YInTe2 (R-3m)

This crystal was modelled from YInSe2 (R-3m; itself a constructed crystal) by replacing Se by Te.

VASP relaxed the cell in r2SCAN, with PBE PAW potentials (Y_sv, In_d, Te), a 450 eV cutoff, Gaussian smearing of 0.02 eV. That geometry also served for the hybrid HSE06 (VASP).

Computing times, on virtual CPUs of a shared Intel Xeon server
Method | k-points | One run
r2SCAN (VASP) | 8×8×8 | not given
SCAN (GPAW) | 8×8×8 | 14 min on 2 CPUs
r2SCAN0 (VASP) | 5×5×5 | not given
HSE06 (VASP) | 5×5×5 | not given
One run is the wall time to compute the 4-atom cell from scratch, at fixed geometry with those k-points, plus any analysis of its bands, orbitals and charges, which differs between methods.

Spin-orbit coupling is left out of the gap, though the crystal holds Te. A mobility here is the drift mobility that phonons alone allow, with no impurities, defects or alloy disorder; a Hall mobility can be 0.6 to 2 times that. It is from the Boltzmann equation at the r2SCAN geometry, with bands fitted to a separate HSE06 run and spin–orbit coupling added. The phonons and couplings are PBEsol's, as the program for them takes no meta-GGA. The phonons are adjusted to match the speeds of sound and zone-centre vibrations of r2SCAN (VASP), and PBEsol's permittivity is lowered by a rule tuned to measured ones. In tests with r2SCAN the mobility was 0.7 to 1.2 times the highest measured one for the purest crystals (Si, Ge, GaAs and InP). Across 33 crystals this ratio was typically 1.3, as it was with PBEsol, and between 0.8 and 5 in four cases out of five. A change of under about 10% can be numerical. For electrons, two kinds of valley lie so close in energy that HSE06's usual error could change the mobility greatly.

The crystal is trigonal (R-3m). Its primitive cell in JSON:
{"lattice_angstrom": [[-4.4167, 0.0, 0.0], [2.2084, -3.825, 0.0], [2.2084, 1.275, 8.0767]], "species": ["Te", "Te", "Y", "In"], "fractional": [[0.5208, 0.2604, 0.7812], [0.4792, 0.7396, 0.2188], [0.0, 0.0, 0.0], [0.0, 0.5, 0.5]]}

Method | Band gap (eV) | Formation energy (eV/atom) | Volume per atom (Å³) | Electron mobility at 300 K (mean over directions), in cm²/(V s)
r2SCAN | 0.21 | −1.169 | 34.11 | 32.1
HSE06 | 0.42 | n/a | n/a | n/a

r2SCAN0 typically makes a semiconductor's gap 0.7 eV too wide. The hybrid r2SCAN0 in the program VASP disagrees on the band gap, giving 1.19 eV. SOGGA in the program VASP disagrees on the volume per atom, giving 31.26 Å³.

At 0 K, r2SCAN finds no imaginary vibration at the zone centre.